Relaxed point defects in Ga4Se3S (P63mc)

Each is one defect in a periodic cell, named by the atoms that it adds and removes. Nearby atoms may have rearranged, and its site needn't be the most stable one. Unless it was free, the lattice is the bulk crystal's, which may come from another functional.

One Ga vacancy (Ga71S18Se54, charge -1), loosely relaxed in r2SCAN+rVV10:
143
Lattice="11.136 0 0 5.568 9.6441 0 0 0 31.9065" pbc="T T T"
Ga 0.015 0.022 2.331
Ga 3.72 0.018 2.327
Ga 7.437 0.015 2.338
Ga 1.862 3.224 2.315
Ga 5.576 3.222 2.326
Ga 9.301 3.225 2.331
Ga 7.441 6.445 2.329
Ga 11.149 6.437 2.324
Ga 14.853 6.441 2.325
S 3.713 2.159 3.328
S 7.438 2.162 3.333
S 11.153 2.159 3.343
S 5.577 5.369 3.313
S 9.295 5.367 3.332
S 13 5.36 3.327
S 7.435 8.589 3.332
S 11.142 8.581 3.32
S 14.866 8.584 3.33
Se 7.355 6.392 6.422
Se 5.422 3.207 6.537
Se 3.64 6.305 6.543
Se 12.925 9.607 6.461
Se 3.693 0.037 6.579
Se 11.15 6.395 6.586
Se 9.305 3.111 6.742
Se 11.063 0.084 6.761
Se 12.731 3.066 7.179
Ga 7.293 2.099 7.655
Ga 5.549 5.34 7.727
Ga 9.207 5.386 7.661
Ga 7.419 8.498 7.662
Ga 14.745 8.483 7.655
Ga 11.11 8.559 7.734
Ga 3.711 2.098 7.944
Ga 12.953 5.383 7.942
Ga 10.873 2.006 8.511
Ga 7.452 2.141 10.064
Ga 9.304 5.457 10.07
Ga 7.506 8.55 10.073
Ga 14.871 8.598 10.063
Ga 5.603 5.388 10.179
Ga 11.184 8.6 10.186
Ga 3.763 2.211 10.366
Ga 13.073 5.364 10.363
Se 11.209 0.387 10.618
Se 9.631 3.099 10.623
Se 7.504 0.04 11.333
Se 7.466 6.455 11.341
Se 5.746 3.269 11.395
Se 11.131 6.47 11.38
Se 3.834 6.562 11.398
Se 9.306 9.617 11.376
Se 1.968 3.278 11.481
Se 1.842 1.056 14.588
Se 5.561 1.065 14.605
Se 9.281 1.069 14.588
Se 3.719 4.285 14.599
Se 7.432 4.281 14.611
Se 11.12 4.275 14.585
Se 5.57 7.506 14.61
Se 9.272 7.494 14.613
Se 12.986 7.491 14.604
Ga 12.985 3.206 15.743
Ga 11.128 0.001 15.781
Ga 5.567 3.212 15.772
Ga 9.28 3.202 15.78
Ga 3.713 6.422 15.772
Ga 7.419 6.423 15.782
Ga 11.127 6.411 15.768
Ga 9.265 9.64 15.769
Ga 12.992 9.639 15.762
Ga 5.561 3.204 18.208
Ga 9.27 3.2 18.215
Ga 12.983 3.205 18.186
Ga 7.412 6.419 18.216
Ga 11.125 6.417 18.206
Ga 14.839 6.421 18.208
Ga 9.269 9.635 18.206
Ga 12.982 9.633 18.202
Ga 16.69 9.636 18.215
S 1.846 1.068 19.225
S 5.559 1.06 19.227
S 9.266 1.059 19.238
S 3.699 4.274 19.222
S 7.416 4.276 19.235
S 11.132 4.273 19.226
S 5.557 7.493 19.237
S 9.271 7.492 19.23
S 12.982 7.492 19.226
Se 5.563 3.209 22.497
Se 9.277 3.21 22.499
Se 12.988 3.21 22.499
Se 7.42 6.425 22.499
Se 11.132 6.425 22.495
Se 14.843 6.424 22.497
Se 5.564 9.64 22.499
Se 9.276 9.639 22.497
Se 12.987 9.638 22.497
Ga 1.853 1.068 23.678
Ga 5.565 1.067 23.677
Ga 9.276 1.067 23.677
Ga 3.708 4.283 23.677
Ga 7.42 4.282 23.676
Ga 11.134 4.285 23.677
Ga 5.563 7.497 23.677
Ga 9.279 7.497 23.677
Ga 12.988 7.496 23.677
Ga 1.852 1.066 26.109
Ga 5.564 1.065 26.108
Ga 9.273 1.065 26.108
Ga 3.707 4.282 26.108
Ga 7.418 4.281 26.107
Ga 11.131 4.281 26.108
Ga 5.562 7.495 26.107
Ga 9.275 7.495 26.108
Ga 12.987 7.495 26.108
Se 5.561 3.207 27.287
Se 9.273 3.207 27.287
Se 12.986 3.208 27.288
Se 7.417 6.422 27.288
Se 11.129 6.423 27.289
Se 14.842 6.423 27.289
Se 9.274 9.637 27.288
Se 12.985 9.636 27.289
Se 16.697 9.637 27.287
Se 3.729 2.157 30.608
Se 7.44 2.155 30.615
Se 11.149 2.156 30.606
Se 5.583 5.373 30.615
Se 9.293 5.371 30.611
Se 13.007 5.375 30.606
Se 7.437 8.587 30.612
Se 11.154 8.589 30.617
Se 14.862 8.589 30.614
Ga 0.015 0.018 31.798
Ga 3.726 0.016 31.796
Ga 7.442 0.017 31.805
Ga 1.871 3.231 31.785
Ga 5.584 3.228 31.795
Ga 9.298 3.23 31.798
Ga 3.726 6.446 31.795
Ga 7.441 6.445 31.798
Ga 11.151 6.443 31.794

One Ga vacancy (Ga71S18Se54, charge -3), loosely relaxed in r2SCAN+rVV10:
143
Lattice="11.136 0 0 5.568 9.6441 0 0 0 31.9065" pbc="T T T"
Ga 0.028 0.016 0.818
Ga 5.604 3.249 2.285
Ga 9.382 3.231 2.293
Ga 12.964 3.243 2.292
Ga 7.483 6.528 2.294
Ga 11.159 6.456 2.299
Ga 14.84 6.524 2.295
Ga 9.286 9.62 2.294
Ga 13.053 9.607 2.296
S 11.178 2.159 3.196
S 7.463 8.614 3.211
S 3.741 2.171 3.271
S 7.463 2.162 3.266
S 5.597 5.401 3.264
S 9.309 5.383 3.293
S 13.011 5.385 3.298
S 11.16 8.589 3.307
S 14.84 8.583 3.257
Se 3.718 0 6.445
Se 7.427 0.002 6.444
Se 1.862 3.21 6.447
Se 9.283 3.208 6.444
Se 3.72 6.425 6.447
Se 7.425 6.427 6.448
Se 5.569 9.639 6.412
Se 5.573 3.209 6.456
Se 11.14 6.426 6.466
Ga 3.713 2.138 7.62
Ga 7.431 2.137 7.621
Ga 11.139 2.125 7.602
Ga 9.276 5.348 7.62
Ga 5.571 5.354 7.62
Ga 13.002 5.35 7.62
Ga 7.417 8.577 7.601
Ga 11.141 8.576 7.62
Ga 14.856 8.574 7.602
Ga 11.139 2.138 10.041
Ga 7.424 8.567 10.04
Ga 14.855 8.568 10.04
Ga 3.715 2.14 10.055
Ga 7.429 2.138 10.056
Ga 5.571 5.357 10.055
Ga 9.284 5.354 10.054
Ga 12.993 5.351 10.054
Ga 11.135 8.568 10.054
Se 5.574 9.642 11.246
Se 12.999 9.635 11.248
Se 1.857 3.209 11.253
Se 5.574 3.214 11.254
Se 9.288 3.213 11.252
Se 3.713 6.429 11.251
Se 7.431 6.43 11.253
Se 11.141 6.426 11.256
Se 9.279 9.639 11.25
Se 1.833 1.042 14.634
Se 5.545 1.041 14.634
Se 9.257 1.043 14.634
Se 3.689 4.258 14.632
Se 7.402 4.258 14.631
Se 11.113 4.259 14.631
Se 5.546 7.473 14.635
Se 9.257 7.473 14.632
Se 12.968 7.472 14.633
Ga 5.544 3.186 15.82
Ga 9.257 3.187 15.819
Ga 12.966 3.186 15.82
Ga 7.401 6.4 15.822
Ga 11.111 6.4 15.823
Ga 14.823 6.4 15.822
Ga 9.256 9.614 15.824
Ga 12.968 9.615 15.823
Ga 16.68 9.616 15.824
Ga 3.687 0.023 18.26
Ga 7.398 0.023 18.26
Ga 11.111 0.022 18.26
Ga 5.543 3.237 18.256
Ga 9.255 3.236 18.256
Ga 12.966 3.238 18.256
Ga 7.398 6.452 18.259
Ga 11.11 6.453 18.259
Ga 14.821 6.452 18.259
S 1.833 1.084 19.268
S 5.545 1.084 19.27
S 9.257 1.082 19.269
S 3.688 4.296 19.267
S 7.401 4.296 19.269
S 11.111 4.297 19.268
S 5.544 7.511 19.27
S 9.255 7.512 19.271
S 12.968 7.512 19.271
Se 5.555 3.204 22.602
Se 9.268 3.204 22.599
Se 12.981 3.202 22.599
Se 7.412 6.419 22.601
Se 11.121 6.417 22.604
Se 14.835 6.422 22.6
Se 9.268 9.635 22.6
Se 12.983 9.632 22.599
Se 16.687 9.632 22.6
Ga 1.842 1.06 23.796
Ga 5.56 1.061 23.797
Ga 9.268 1.064 23.8
Ga 3.7 4.28 23.796
Ga 7.414 4.277 23.798
Ga 11.127 4.273 23.797
Ga 5.557 7.491 23.8
Ga 9.267 7.494 23.797
Ga 12.981 7.492 23.799
Ga 1.838 1.055 26.231
Ga 5.552 1.052 26.23
Ga 9.27 1.051 26.235
Ga 3.693 4.274 26.229
Ga 7.415 4.276 26.231
Ga 11.122 4.267 26.229
Ga 5.551 7.493 26.235
Ga 9.262 7.49 26.23
Ga 12.982 7.49 26.232
Se 5.554 3.2 27.394
Se 9.267 3.195 27.404
Se 12.974 3.197 27.405
Se 7.407 6.419 27.405
Se 11.121 6.414 27.392
Se 14.833 6.414 27.406
Se 9.26 9.627 27.407
Se 12.976 9.63 27.407
Se 16.692 9.63 27.416
Se 3.746 2.178 30.596
Se 7.465 2.162 30.605
Se 5.592 5.403 30.603
Se 9.298 5.377 30.588
Se 13.023 5.379 30.572
Se 11.161 8.597 30.575
Se 11.18 2.06 30.725
Se 14.935 8.637 30.674
Se 7.381 8.662 30.716
Ga 3.727 0.007 31.766
Ga 9.359 3.228 31.768
Ga 12.99 3.241 31.766
Ga 5.608 3.253 31.759
Ga 7.465 6.506 31.769
Ga 11.164 6.452 31.751
Ga 14.853 6.506 31.766
Ga 13.049 9.629 31.766

One Ga vacancy (Ga71S18Se54, charge -2, atomic moments summing to 0.6 μB), loosely relaxed in r2SCAN+rVV10:
143
Lattice="11.136 0 0 5.568 9.6441 0 0 0 31.9065" pbc="T T T"
Ga 0.027 0.032 1.038
Ga 3.751 0.015 2.292
Ga 7.436 0.004 2.293
Ga 5.601 3.258 2.289
Ga 9.329 3.263 2.29
Ga 13.014 3.263 2.289
Ga 7.484 6.474 2.291
Ga 11.162 6.463 2.309
Ga 14.839 6.466 2.296
S 11.176 2.063 3.018
S 7.368 8.668 3.031
S 14.926 8.637 3.068
S 3.751 2.18 3.304
S 7.451 2.176 3.292
S 5.598 5.402 3.292
S 9.325 5.395 3.334
S 12.996 5.391 3.339
S 11.157 8.587 3.342
Se 0.004 0.001 6.411
Se 3.714 0 6.44
Se 7.434 0.001 6.437
Se 1.855 3.214 6.441
Se 5.576 3.216 6.447
Se 9.291 3.214 6.44
Se 3.719 6.437 6.439
Se 7.429 6.437 6.442
Se 11.142 6.431 6.458
Ga 3.713 2.143 7.607
Ga 7.434 2.141 7.609
Ga 11.14 2.129 7.609
Ga 5.572 5.362 7.609
Ga 9.28 5.356 7.614
Ga 13.003 5.357 7.613
Ga 7.417 8.582 7.608
Ga 11.143 8.58 7.611
Ga 14.862 8.581 7.607
Ga 3.714 2.145 10.042
Ga 7.433 2.146 10.044
Ga 11.141 2.141 10.045
Ga 5.574 5.366 10.044
Ga 9.284 5.361 10.047
Ga 12.999 5.36 10.046
Ga 7.424 8.577 10.044
Ga 11.14 8.577 10.044
Ga 14.859 8.578 10.043
Se 0.008 0.004 11.247
Se 3.716 0.003 11.236
Se 7.432 0.002 11.235
Se 1.86 3.217 11.238
Se 5.575 3.22 11.231
Se 9.29 3.22 11.24
Se 3.717 6.436 11.238
Se 7.431 6.436 11.241
Se 11.144 6.434 11.236
Se 1.832 1.036 14.627
Se 5.544 1.037 14.629
Se 9.257 1.037 14.625
Se 3.688 4.251 14.628
Se 7.402 4.251 14.628
Se 11.112 4.25 14.627
Se 5.545 7.468 14.628
Se 9.256 7.467 14.628
Se 12.969 7.468 14.628
Ga 5.544 3.18 15.811
Ga 9.256 3.178 15.811
Ga 12.966 3.179 15.81
Ga 7.399 6.394 15.81
Ga 11.111 6.394 15.809
Ga 14.824 6.395 15.809
Ga 9.255 9.61 15.812
Ga 12.969 9.611 15.81
Ga 16.679 9.611 15.81
Ga 5.543 3.208 18.247
Ga 9.255 3.207 18.248
Ga 12.968 3.208 18.246
Ga 7.399 6.422 18.247
Ga 11.113 6.423 18.246
Ga 14.823 6.42 18.245
Ga 9.256 9.636 18.248
Ga 12.966 9.635 18.247
Ga 16.68 9.635 18.246
S 1.833 1.059 19.257
S 5.545 1.059 19.259
S 9.256 1.056 19.257
S 3.688 4.272 19.26
S 7.4 4.273 19.26
S 11.113 4.273 19.258
S 5.543 7.486 19.258
S 9.257 7.486 19.258
S 12.97 7.486 19.259
Se 3.698 0 22.606
Se 5.553 3.207 22.62
Se 9.264 3.204 22.604
Se 12.983 3.204 22.605
Se 7.406 6.421 22.605
Se 11.123 6.423 22.603
Se 14.838 6.424 22.605
Se 12.982 9.639 22.606
Se 16.686 9.635 22.598
Ga 1.836 1.061 23.8
Ga 5.558 1.061 23.806
Ga 9.271 1.064 23.803
Ga 3.696 4.285 23.805
Ga 7.415 4.282 23.804
Ga 11.124 4.277 23.789
Ga 5.556 7.499 23.803
Ga 9.265 7.498 23.79
Ga 12.982 7.496 23.795
Ga 1.833 1.058 26.235
Ga 5.553 1.055 26.24
Ga 9.271 1.056 26.238
Ga 3.691 4.28 26.239
Ga 7.416 4.281 26.238
Ga 11.122 4.273 26.221
Ga 5.552 7.498 26.238
Ga 9.263 7.494 26.222
Ga 12.979 7.494 26.228
Se 5.553 3.205 27.396
Se 9.272 3.202 27.403
Se 12.968 3.201 27.404
Se 7.411 6.428 27.405
Se 11.119 6.418 27.384
Se 14.83 6.425 27.407
Se 9.257 9.628 27.405
Se 12.981 9.629 27.408
Se 16.689 9.633 27.423
Se 11.156 8.59 30.547
Se 3.752 2.185 30.572
Se 7.46 2.175 30.588
Se 5.597 5.403 30.592
Se 9.323 5.399 30.56
Se 13.004 5.391 30.551
Se 14.995 8.678 30.92
Se 11.177 1.981 30.962
Se 7.304 8.714 30.954
Ga 3.774 0.044 31.778
Ga 7.417 0.026 31.778
Ga 1.906 3.27 31.775
Ga 5.607 3.257 31.754
Ga 9.307 3.277 31.777
Ga 14.85 6.44 31.781
Ga 7.478 6.451 31.777
Ga 11.17 6.466 31.759

One Se vacancy (Ga72S18Se53, charge -2), loosely relaxed in r2SCAN+rVV10:
143
Lattice="11.136 0 0 5.568 9.6441 0 0 0 31.9065" pbc="T T T"
Ga 12.855 3.136 2.191
Ga 5.552 3.205 2.246
Ga 11.136 6.442 2.243
Ga 14.824 6.427 2.246
Ga 9.291 9.637 2.248
Ga 7.435 0.007 2.294
Ga 11.13 0.004 2.256
Ga 9.289 3.203 2.262
Ga 7.437 6.438 2.297
S 3.671 2.15 3.228
S 12.973 5.319 3.231
S 7.383 2.148 3.31
S 5.554 5.356 3.272
S 9.294 5.384 3.308
S 14.827 8.538 3.317
S 7.456 8.57 3.312
S 11.148 8.579 3.294
S 11.076 2.106 3.424
Se 3.715 0.003 6.538
Se 7.424 0 6.537
Se 1.861 3.216 6.535
Se 5.565 3.214 6.536
Se 9.274 3.217 6.543
Se 3.712 6.423 6.537
Se 7.422 6.425 6.54
Se 11.139 6.428 6.538
Se 5.568 9.636 6.543
Ga 3.712 2.144 7.714
Ga 7.418 2.142 7.713
Ga 11.137 2.142 7.701
Ga 5.565 5.353 7.714
Ga 9.28 5.358 7.712
Ga 12.993 5.355 7.713
Ga 7.428 8.569 7.71
Ga 11.136 8.571 7.71
Ga 14.844 8.566 7.71
Ga 3.713 2.146 10.145
Ga 7.423 2.146 10.144
Ga 11.138 2.144 10.133
Ga 5.569 5.359 10.146
Ga 9.28 5.361 10.142
Ga 12.994 5.359 10.143
Ga 7.426 8.574 10.14
Ga 11.138 8.576 10.141
Ga 14.848 8.573 10.141
Se 0.003 0.004 11.326
Se 3.715 0.002 11.331
Se 7.427 0.003 11.331
Se 5.57 3.217 11.335
Se 9.286 3.217 11.327
Se 12.991 3.216 11.33
Se 3.714 6.433 11.333
Se 7.427 6.434 11.332
Se 11.139 6.433 11.329
Se 1.843 1.046 14.635
Se 5.556 1.047 14.636
Se 9.268 1.047 14.633
Se 3.7 4.261 14.636
Se 7.412 4.261 14.636
Se 11.123 4.261 14.635
Se 5.556 7.478 14.635
Se 9.267 7.477 14.636
Se 12.98 7.477 14.635
Ga 1.842 3.19 15.815
Ga 5.555 3.19 15.817
Ga 9.266 3.189 15.816
Ga 3.699 6.406 15.815
Ga 7.409 6.405 15.817
Ga 11.123 6.405 15.815
Ga 5.554 9.621 15.816
Ga 9.266 9.621 15.817
Ga 12.979 9.621 15.816
Ga 7.411 0 18.249
Ga 11.124 0 18.249
Ga 9.267 3.215 18.249
Ga 12.979 3.215 18.248
Ga 7.411 6.429 18.25
Ga 11.124 6.429 18.247
Ga 14.835 6.428 18.248
Ga 3.7 -0.001 18.25
Ga 5.555 3.215 18.25
S 1.845 1.066 19.258
S 5.556 1.066 19.259
S 9.268 1.065 19.257
S 3.699 4.28 19.258
S 7.412 4.28 19.259
S 11.124 4.28 19.257
S 5.555 7.494 19.258
S 9.269 7.494 19.258
S 12.981 7.494 19.258
Se 0.002 0.002 22.53
Se 3.715 0.001 22.529
Se 7.42 0.002 22.535
Se 5.566 3.22 22.542
Se 9.278 3.218 22.531
Se 12.992 3.22 22.536
Se 3.71 6.427 22.543
Se 7.419 6.43 22.54
Se 11.137 6.437 22.53
Ga 1.86 1.073 23.718
Ga 5.567 1.075 23.729
Ga 9.282 1.074 23.719
Ga 3.709 4.287 23.739
Ga 7.427 4.288 23.732
Ga 11.134 4.295 23.719
Ga 5.565 7.508 23.73
Ga 9.28 7.504 23.724
Ga 12.992 7.505 23.73
Ga 1.853 1.067 26.148
Ga 9.282 1.074 26.15
Ga 11.134 4.288 26.149
Ga 5.569 1.068 26.161
Ga 3.708 4.289 26.174
Ga 7.419 4.282 26.166
Ga 5.563 7.5 26.164
Ga 9.277 7.503 26.155
Ga 12.988 7.501 26.163
Se 3.708 0.001 27.326
Se 7.431 0.003 27.328
Se 11.133 0.005 27.33
Se 5.563 3.207 27.339
Se 9.285 3.212 27.329
Se 12.98 3.205 27.325
Se 7.421 6.427 27.326
Se 11.129 6.427 27.326
Se 14.841 6.434 27.342
Se 3.598 2.182 30.62
Se 12.972 5.257 30.621
Se 5.586 5.375 30.577
Se 9.291 5.445 30.584
Se 7.499 8.553 30.585
Se 11.249 8.647 30.567
Se 7.629 2.23 30.662
Se 15.014 8.711 30.665
Ga 3.774 0.027 31.71
Ga 0.277 0.364 31.721
Ga 12.315 2.848 31.708
Ga 5.572 3.209 31.709
Ga 9.733 3.299 31.729
Ga 11.187 6.48 31.705
Ga 14.84 6.451 31.71
Ga 7.535 0.073 31.768
Ga 7.436 6.45 31.774

One Se vacancy (Ga72S18Se53, charge -1, atomic moments summing to 0.6 μB), relaxed in r2SCAN+rVV10:
143
Lattice="11.136 0 0 5.568 9.6441 0 0 0 31.9065" pbc="T T T"
Ga 3.739 0 2.246
Ga 5.564 3.222 2.242
Ga 12.896 3.162 2.209
Ga 14.845 6.432 2.244
Ga 11.146 6.459 2.246
Ga 7.434 0.012 2.276
Ga 11.149 0.041 2.302
Ga 9.322 3.212 2.296
Ga 7.435 6.442 2.278
S 3.693 2.155 3.226
S 12.988 5.339 3.227
S 7.41 2.158 3.28
S 5.567 5.364 3.271
S 9.297 5.392 3.289
S 7.46 8.577 3.293
S 11.156 8.589 3.297
S 14.845 8.561 3.285
S 11.109 2.132 3.435
Se 3.715 0.004 6.531
Se 7.425 0.002 6.534
Se 1.862 3.218 6.531
Se 5.566 3.215 6.53
Se 9.276 3.219 6.538
Se 3.713 6.427 6.53
Se 7.423 6.429 6.532
Se 11.139 6.43 6.532
Se 5.57 9.639 6.538
Ga 3.713 2.144 7.711
Ga 7.419 2.145 7.71
Ga 11.139 2.144 7.701
Ga 5.567 5.356 7.709
Ga 9.28 5.361 7.709
Ga 12.994 5.357 7.709
Ga 7.429 8.571 7.708
Ga 11.136 8.573 7.707
Ga 14.846 8.568 7.708
Ga 3.715 2.144 10.143
Ga 7.424 2.143 10.142
Ga 11.137 2.143 10.134
Ga 5.569 5.358 10.142
Ga 9.281 5.359 10.14
Ga 12.995 5.359 10.141
Ga 7.426 8.573 10.139
Ga 11.139 8.575 10.139
Ga 14.848 8.573 10.139
Se 0.002 0.002 11.322
Se 3.715 0.001 11.325
Se 7.427 0.002 11.327
Se 1.857 3.216 11.323
Se 5.572 3.217 11.328
Se 9.284 3.216 11.322
Se 3.715 6.433 11.326
Se 7.427 6.432 11.326
Se 11.139 6.433 11.324
Se 1.84 1.056 14.632
Se 5.553 1.057 14.632
Se 9.264 1.056 14.629
Se 3.697 4.271 14.633
Se 7.409 4.271 14.634
Se 11.12 4.27 14.632
Se 5.552 7.487 14.632
Se 9.263 7.485 14.634
Se 12.976 7.485 14.63
Ga 5.552 3.198 15.811
Ga 9.264 3.197 15.81
Ga 12.975 3.198 15.81
Ga 7.406 6.413 15.812
Ga 11.12 6.413 15.809
Ga 14.831 6.414 15.808
Ga 9.264 9.628 15.81
Ga 12.976 9.627 15.807
Ga 16.686 9.628 15.809
Ga 5.552 3.199 18.25
Ga 9.264 3.198 18.249
Ga 12.977 3.2 18.248
Ga 11.122 6.415 18.248
Ga 14.832 6.413 18.247
Ga 9.266 9.629 18.248
Ga 12.976 9.628 18.246
Ga 16.688 9.629 18.247
Ga 7.408 6.414 18.251
S 1.841 1.057 19.261
S 5.554 1.056 19.262
S 9.264 1.055 19.26
S 3.697 4.272 19.262
S 7.409 4.271 19.262
S 11.12 4.272 19.261
S 5.551 7.487 19.261
S 9.266 7.486 19.261
S 12.978 7.487 19.261
Se 7.421 0.001 22.545
Se 9.278 3.217 22.543
Se 12.992 3.218 22.544
Se 11.137 6.434 22.539
Se 5.57 9.643 22.541
Se 9.282 9.643 22.538
Se 5.566 3.218 22.552
Se 3.711 6.426 22.552
Se 7.42 6.43 22.552
Ga 1.86 1.072 23.724
Ga 5.567 1.073 23.733
Ga 9.283 1.073 23.725
Ga 3.71 4.286 23.742
Ga 7.427 4.286 23.738
Ga 11.136 4.293 23.726
Ga 5.565 7.506 23.737
Ga 9.282 7.503 23.73
Ga 12.992 7.503 23.734
Ga 1.854 1.068 26.155
Ga 5.57 1.069 26.165
Ga 9.282 1.074 26.157
Ga 3.708 4.287 26.177
Ga 7.424 4.282 26.172
Ga 11.134 4.288 26.156
Ga 5.564 7.503 26.172
Ga 9.279 7.502 26.161
Ga 12.988 7.502 26.167
Se 3.709 0.001 27.333
Se 7.43 0.002 27.335
Se 11.134 0.008 27.341
Se 5.565 3.208 27.345
Se 9.287 3.21 27.34
Se 12.979 3.205 27.334
Se 7.422 6.427 27.335
Se 11.131 6.427 27.334
Se 14.842 6.432 27.347
Se 11.227 8.634 30.548
Se 3.585 2.177 30.623
Se 7.603 2.213 30.645
Se 12.959 5.25 30.626
Se 5.583 5.373 30.555
Se 9.301 5.404 30.595
Se 7.469 8.576 30.596
Se 14.987 8.693 30.647
Ga 3.77 0.018 31.712
Ga 12.402 2.892 31.707
Ga 5.565 3.223 31.708
Ga 14.847 6.434 31.712
Ga 11.175 6.482 31.711
Ga 7.508 0.056 31.753
Ga 0.201 0.317 31.755
Ga 9.664 3.243 31.752
Ga 7.432 6.441 31.758

One S vacancy (Ga72S17Se54, charge -2), loosely relaxed in r2SCAN+rVV10:
143
Lattice="11.136 0 0 5.568 9.6441 0 0 0 31.9065" pbc="T T T"
Ga 12.836 3.128 0.105
Ga 7.595 0.101 2.324
Ga 0.293 0.162 2.316
Ga 9.554 3.411 2.305
Ga 7.47 6.473 2.276
Ga 3.837 0.083 2.382
Ga 11.937 2.634 2.364
Ga 5.606 3.207 2.393
Ga 11.257 6.505 2.374
Ga 14.846 6.477 2.391
S 7.623 2.244 3.288
S 5.624 5.402 3.316
S 13.02 5.42 3.344
S 9.307 5.51 3.306
S 7.564 8.54 3.309
S 11.292 8.666 3.325
S 15.025 8.696 3.293
S 3.787 2.15 3.355
Se 1.864 3.225 6.444
Se 0.028 0.017 6.466
Se 3.741 0.004 6.46
Se 7.447 0.016 6.459
Se 5.597 3.228 6.455
Se 9.319 3.231 6.466
Se 3.743 6.444 6.451
Se 7.44 6.442 6.473
Se 11.153 6.442 6.456
Ga 3.729 2.155 7.601
Ga 7.452 2.157 7.622
Ga 11.163 2.153 7.648
Ga 5.585 5.366 7.632
Ga 9.302 5.375 7.633
Ga 13.014 5.372 7.606
Ga 7.451 8.585 7.633
Ga 11.164 8.579 7.628
Ga 14.868 8.583 7.621
Ga 3.729 2.152 10.037
Ga 13.006 5.363 10.042
Ga 7.446 2.155 10.057
Ga 11.157 2.157 10.077
Ga 5.586 5.372 10.062
Ga 9.303 5.365 10.065
Ga 7.438 8.583 10.065
Ga 11.156 8.587 10.059
Ga 14.874 8.584 10.056
Se 3.729 0.016 11.249
Se 5.583 3.224 11.245
Se 3.721 6.439 11.246
Se 0.021 0.015 11.266
Se 7.45 0.012 11.251
Se 1.886 3.227 11.254
Se 9.298 3.225 11.266
Se 7.448 6.44 11.258
Se 11.161 6.444 11.252
Se 1.829 1.048 14.62
Se 5.54 1.049 14.623
Se 9.253 1.047 14.619
Se 3.685 4.264 14.622
Se 7.397 4.264 14.622
Se 11.109 4.262 14.623
Se 5.54 7.479 14.619
Se 9.253 7.478 14.622
Se 12.965 7.478 14.621
Ga 5.54 3.19 15.8
Ga 9.251 3.187 15.8
Ga 12.964 3.189 15.801
Ga 7.393 6.406 15.799
Ga 11.109 6.405 15.8
Ga 14.821 6.406 15.8
Ga 9.25 9.62 15.801
Ga 12.965 9.621 15.801
Ga 16.675 9.62 15.8
Ga 5.537 3.205 18.236
Ga 9.249 3.201 18.237
Ga 12.962 3.203 18.237
Ga 7.391 6.421 18.236
Ga 11.108 6.42 18.237
Ga 14.819 6.422 18.236
Ga 9.247 9.636 18.237
Ga 12.964 9.635 18.237
Ga 16.672 9.633 18.236
S 1.824 1.059 19.248
S 5.539 1.06 19.246
S 3.683 4.276 19.246
S 7.395 4.275 19.246
S 11.107 4.273 19.245
S 5.538 7.49 19.25
S 9.25 7.49 19.244
S 12.964 7.49 19.248
S 9.252 1.059 19.25
Se 5.547 3.198 22.558
Se 9.262 3.2 22.569
Se 12.972 3.197 22.566
Se 7.407 6.415 22.569
Se 11.116 6.412 22.571
Se 14.828 6.409 22.558
Se 9.262 9.626 22.57
Se 12.973 9.629 22.562
Se 16.689 9.629 22.571
Ga 1.843 1.059 23.768
Ga 5.552 1.059 23.759
Ga 9.263 1.057 23.761
Ga 3.694 4.27 23.758
Ga 7.402 4.27 23.757
Ga 11.121 4.27 23.766
Ga 5.546 7.483 23.757
Ga 9.264 7.487 23.77
Ga 12.978 7.488 23.755
Ga 1.838 1.056 26.203
Ga 5.55 1.056 26.192
Ga 9.263 1.056 26.195
Ga 3.688 4.267 26.191
Ga 7.4 4.267 26.189
Ga 11.118 4.267 26.201
Ga 5.546 7.482 26.188
Ga 9.262 7.487 26.207
Ga 12.974 7.485 26.188
Se 5.542 3.197 27.36
Se 9.254 3.198 27.361
Se 12.973 3.197 27.373
Se 7.399 6.408 27.36
Se 11.122 6.412 27.367
Se 14.825 6.409 27.359
Se 9.264 9.631 27.371
Se 12.974 9.626 27.359
Se 16.683 9.62 27.361
Se 11.076 2.117 30.529
Se 7.382 2.173 30.578
Se 5.569 5.367 30.636
Se 9.319 5.43 30.57
Se 14.845 8.531 30.578
Se 7.5 8.595 30.574
Se 11.186 8.607 30.636
Se 3.653 2.197 30.767
Se 13.002 5.287 30.768
Ga 7.488 0.044 31.788
Ga 9.261 3.264 31.759
Ga 7.45 6.461 31.757
Ga 11.158 6.473 31.845
Ga 5.589 9.617 31.769
Ga 3.758 0.011 31.851
Ga 5.583 3.235 31.864
Ga 3.727 6.444 31.863
